Relaxed point defects in PtGeSe (Pca21)

Each is one defect in a periodic cell, named by the atoms that it adds and removes. Nearby atoms may have rearranged, and its site needn't be the most stable one. Unless it was free, the lattice is the bulk crystal's, which may come from another functional.

One interstitial H atom (Ge16HPt16Se16, charge +1), loosely relaxed in r2SCAN+rVV10:
49
Lattice="-6.0317 -6.0858 6.0039 6.0317 -6.0858 6.0039 -6.0317 6.0858 6.0039" pbc="T T T"
Pt -0.045 -1.455 3.029
Se -3.704 -2.212 3.695
Ge -3.711 -5.309 5.262
Ge 2.296 -5.311 5.263
Ge -0.712 -0.74 5.292
Ge -3.725 0.774 5.269
Pt 0.054 -4.599 5.998
Pt -2.964 -1.45 6.002
Pt -5.971 1.484 6.002
Se -2.317 -3.841 6.685
Se 3.691 -3.832 6.679
Se -5.334 -2.211 6.681
Se 0.706 -2.206 6.681
Se -2.313 2.245 6.689
Se -5.326 3.879 6.688
H -6.133 -5.797 7.011
Ge -2.28 -6.83 8.272
Ge 3.717 -6.842 8.287
Ge 0.725 -5.317 8.259
Ge -2.302 -0.74 8.261
Ge -5.307 0.777 8.267
Ge -5.259 -5.291 8.505
Pt -0.034 -7.534 9.007
Pt -3.02 -4.588 9.022
Pt 2.968 -4.607 9.001
Pt -0.04 -1.456 8.978
Pt -6.073 -1.447 9.004
Pt -3.058 1.483 9.005
Se -3.695 -8.29 9.694
Se -0.677 -3.857 9.684
Se -6.749 -3.812 9.713
Se -9.734 -2.208 9.689
Se -3.697 -2.197 9.694
Se -6.713 2.241 9.689
Ge -0.741 -0.81 11.212
Ge -0.704 -6.824 11.272
Ge -3.697 -5.295 11.308
Ge -6.74 -0.737 11.274
Pt 0.023 -10.692 11.978
Pt -2.954 -7.526 12.006
Pt -5.968 -4.597 12.014
Pt -8.994 -1.442 12.008
Pt -2.967 -1.448 12.009
Se -2.302 -3.834 12.705
Se -5.325 -2.199 12.691
Ge -2.294 -6.827 14.276
Ge -5.296 -5.315 14.27
Pt -3.052 -4.602 15.009
Se -6.71 -3.845 15.692

One interstitial H atom (Ge16HPt16Se16, charge -1), loosely relaxed in r2SCAN+rVV10:
49
Lattice="-6.0317 -6.0858 6.0039 6.0317 -6.0858 6.0039 -6.0317 6.0858 6.0039" pbc="T T T"
Pt -0.047 -1.477 2.998
Se -3.679 -2.244 3.681
Ge -3.723 -5.315 5.277
Ge -0.73 -0.777 5.264
Ge -3.738 0.775 5.262
Pt 0.083 -4.678 6
Pt -5.992 -4.63 5.994
Pt -3.004 -1.45 5.986
Pt -6.002 1.47 5.99
Se 3.704 -3.866 6.674
Se -2.386 -3.765 6.698
Se -5.366 -2.213 6.668
Se 0.684 -2.25 6.677
Se -2.33 2.246 6.682
Se -5.345 3.859 6.676
H -1.111 -5.697 7.259
Ge -2.183 -6.73 8.147
Ge 3.737 -6.853 8.264
Ge 0.741 -5.386 8.294
Ge -5.322 -5.337 8.264
Ge -2.321 -0.747 8.257
Ge -5.332 0.77 8.259
Pt -0.028 -7.605 9.046
Pt -3.108 -4.602 9.018
Pt 2.97 -4.617 8.993
Pt -6.09 -1.467 8.984
Pt -0.066 -1.474 8.985
Pt -3.08 1.474 8.995
Se -3.694 -8.292 9.657
Se -6.731 -3.866 9.686
Se -0.71 -3.881 9.664
Se -3.73 -2.199 9.683
Se -6.735 2.212 9.699
Ge -6.767 -0.797 11.242
Ge -0.741 -6.842 11.257
Ge -3.748 -5.342 11.261
Ge -0.718 -0.768 11.262
Ge -3.722 0.755 11.257
Pt -2.983 -7.557 11.989
Pt -5.992 -4.637 12.002
Pt -9.029 -1.484 11.963
Pt -2.967 -1.472 11.995
Se -2.341 -3.874 12.683
Se -5.348 -2.236 12.684
Ge -2.32 -6.859 14.255
Ge -5.322 -5.336 14.269
Pt -3.066 -4.635 15.003
Se -3.731 -8.326 15.661
Se -6.735 -3.88 15.692
